Relaxed surfaces of Hf7CO16 (P21)

Miller indices refer to the conventional cell with roughly a = 5.1 Å, b = 5.2 Å, c = 20.8 Å, beta = 88.9°. A slab's termination, or an adsorbate's site, needn't be the most stable one. Unless it was free, the lattice is the bulk crystal's, which may come from another functional.

A (11-2) slab (8 C, 56 Hf and 128 O atoms), relaxed in r2SCAN with the first 94 atoms held:
192
Lattice="7.293 0 0 -0.2669 22.0449 0 0 0 30.1516" pbc="T T F"
Hf 5.054 6.684 11.768
O 3.887 16.477 11.784
O 6.016 11.154 12.007
O 4.096 1.956 12.118
O 3.418 12.132 12.117
O 2.919 20.381 12.128
C 2.944 13.262 12.223
Hf 3.957 10.046 12.314
O 3.123 5.845 12.424
O 1.813 17.894 12.392
Hf 1.971 15.782 12.474
O 5.629 19.691 12.628
O 5.606 8.57 12.68
Hf 0.269 9.624 12.659
Hf 5.446 15.315 12.701
Hf 3.78 18.482 12.732
C 6.466 12.102 12.799
O 1.126 0.321 12.867
O 5.982 13.228 12.895
O 2.181 9.986 13.049
O 3.485 14.193 12.965
O 0.056 16.002 13.005
Hf -0.094 18.209 13.077
O 0.187 4.239 13.162
O 0.934 7.685 13.2
O 0.212 11.712 13.491
Hf 6.242 21.552 13.531
O 6.433 1.654 13.676
O 2.929 3.57 13.671
O 5.317 17.312 13.714
Hf 1.072 2.36 13.758
O 5.441 6.242 13.899
Hf 2.357 21.24 13.886
O 0.504 20.036 13.967
O 4.294 21.935 14.004
Hf 4.481 2.045 14.138
O 4.543 10.213 14.267
O 2.523 16.264 14.318
O 3.201 19.337 14.477
Hf 3.53 5.416 14.554
O 3.436 7.577 14.644
O 2.573 1.234 14.79
Hf 5.386 8.243 14.823
O -0.072 9.469 14.778
Hf 6.963 5.113 14.931
O 5.095 3.896 15.024
O 5.615 14.97 15.028
O 1.601 5.806 15.072
Hf 1.521 7.973 15.177
O 0.353 17.766 15.193
O 2.482 12.443 15.417
O 0.562 3.245 15.527
O -0.116 13.421 15.526
O 6.678 21.67 15.537
C 6.703 14.551 15.632
Hf 0.424 11.336 15.724
O 6.882 7.134 15.833
O 5.572 19.183 15.801
Hf 5.73 17.071 15.883
O 2.095 20.98 16.037
O 2.072 9.859 16.089
Hf 4.028 10.913 16.068
Hf 1.912 16.604 16.111
Hf 0.246 19.771 16.141
C 2.933 13.391 16.208
O 4.886 1.611 16.276
O 2.448 14.517 16.305
O -0.048 15.482 16.374
O 3.815 17.291 16.415
O 5.94 11.275 16.458
Hf 3.665 19.498 16.486
O 3.946 5.529 16.571
O 4.693 8.974 16.61
Hf 2.975 0.796 16.941
O 3.972 13.001 16.9
O 2.899 2.943 17.085
O 6.689 4.86 17.08
O 1.783 18.602 17.123
Hf 4.831 3.649 17.167
Hf 6.383 0.484 17.295
O 1.907 7.531 17.309
O 1.027 1.179 17.413
O 4.263 21.325 17.376
Hf 0.947 3.335 17.547
O 1.01 11.502 17.676
O 6.282 17.554 17.728
O 6.96 20.626 17.887
Hf -0.004 6.706 17.964
O -0.097 8.866 18.053
O 6.332 2.524 18.199
Hf 1.852 9.532 18.233
O 3.687 10.758 18.187
Hf 3.429 6.402 18.341
O 2.081 16.26 18.437
O 1.779 13.546 6.994
O 5.52 12.651 8.076
O 0.159 15.492 8.389
O 2.425 9.992 8.516
O 6.974 10.972 8.472
C 6.57 12.179 8.611
O 5.758 8.45 8.694
Hf 1.747 14.028 8.684
O 6.59 19.124 8.74
Hf 0.306 9.064 8.896
O 3.587 15.021 8.91
Hf 5.656 14.713 8.973
O 5.366 16.766 9.034
O 2.072 18.444 9.121
O 1.78 7.569 9.18
Hf 3.805 8.261 9.284
C 2.997 10.909 9.278
O 2.697 12.092 9.337
Hf 0.12 17.396 9.308
O -0.058 12.995 9.379
O 4.404 21.167 9.535
O 3.852 2.879 9.756
Hf 3.444 16.972 9.752
O 4.271 6.478 9.922
O 3.957 10.371 10.029
Hf 2.603 20.298 10.122
O 2.634 0.414 10.156
O 6.629 2.208 10.196
Hf 4.622 1.166 10.352
O 1.643 16.173 10.404
Hf 5.931 19.958 10.353
O 0.584 20.76 10.436
O 1.64 4.897 10.574
O 4.097 18.793 10.635
Hf 0.751 0.781 10.849
O 0.49 9.046 10.794
O 5.821 14.834 10.889
O 6.777 18.055 11.101
Hf 7.13 4.076 11.174
O 6.959 6.276 11.154
Hf 1.631 6.858 11.243
O 3.438 8.279 11.333
Hf 3.268 3.818 11.378
O 5.905 22.024 11.452
O 1.39 2.594 11.689
O 5.192 4.518 11.654
O 1.86 13.679 11.658
O 1.543 5.17 18.47
O 5.342 7.093 18.466
Hf 5.295 9.273 18.523
O 4.007 19.022 18.642
O 3.361 0.93 18.952
O 4.402 4.531 18.979
O 6.121 13.804 19.029
Hf 2.085 18.336 19.111
Hf 4.229 12.629 19.249
O 3.651 14.815 19.171
C 3.096 15.894 19.198
O 3.33 8.398 19.288
O 6.051 0.226 19.401
O 5.923 11.084 19.461
Hf 5.669 17.895 19.486
Hf 0.523 12.295 19.571
O 2.01 20.344 19.558
O 1.285 2.863 19.68
Hf 3.973 21.11 19.657
O 2.395 12.625 19.804
C 6.673 14.766 19.763
O 6.113 15.901 19.937
Hf -0.004 20.81 19.897
O 0.312 6.768 19.996
O 1.301 10.211 20.034
O 3.486 16.911 19.991
O 0.278 18.552 19.966
Hf 6.711 2.066 20.207
O 0.487 14.445 20.265
O 5.536 19.893 20.44
O 3.1 6.091 20.463
O 5.561 8.811 20.638
Hf 2.841 1.676 20.718
Hf 1.269 4.907 20.702
O 6.636 4.082 20.798
O 0.81 0.591 20.862
O 4.815 2.416 20.894
Hf 4.604 4.568 20.954
O 4.672 12.421 21.168
Hf 3.759 7.927 21.259
O 3.375 21.991 21.298
O 2.802 3.717 21.55
Hf 5.647 10.749 21.511
O 0.19 11.782 21.614
Hf 7.102 7.45 21.784
O 5.158 6.502 21.921
O 1.829 8.213 21.866
Hf 1.57 10.223 21.947
O 3.687 9.933 22.106
O 0.699 5.816 22.373
O 7.063 9.446 22.64
